Relaxed crystal structures

MgMnGe2O6 (C2/c), relaxed in r2SCAN+U:
{"group": "C2/c", "cell": {"a": 9.731, "b": 9.165, "c": 5.192, "beta": 100.1}, "sites": [["Mg", "4e", 0, 0.2273, 0.25], ["Mn", "4e", 0, 0.593, 0.25], ["Ge", "8f", 0.1977, 0.0935, 0.7859], ["O", "8f", 0.1147, 0.2358, 0.6114], ["O", "8f", 0.1206, 0.4023, 0.1429], ["O", "8f", 0.1408, 0.0688, 0.0972]]}

CaMnO(AsO4) (C2/c), relaxed in r2SCAN+U:
{"group": "C2/c", "cell": {"a": 6.724, "b": 9, "c": 6.858, "beta": 111.96}, "sites": [["Ca", "4e", 0, 0.1742, 0.25], ["Mn", "4b", 0, 0.5, 0], ["As", "4e", 0, 0.8234, 0.25], ["O", "4e", 0, 0.4252, 0.25], ["O", "8f", 0.1743, 0.0629, 0.9299], ["O", "8f", 0.3854, 0.216, 0.3821]]}

NiMnO(AsO4) (C2/c), relaxed in r2SCAN+U:
{"group": "C2/c", "cell": {"a": 8.086, "b": 7.668, "c": 7.086, "beta": 120.54}, "sites": [["Mn", "4b", 0, 0.5, 0], ["Ni", "4c", 0.25, 0.25, 0], ["As", "4e", 0, 0.1248, 0.25], ["O", "4e", 0, 0.6086, 0.25], ["O", "8f", 0.0641, 0.2615, 0.1104], ["O", "8f", 0.3059, 0.504, 0.0951]]}
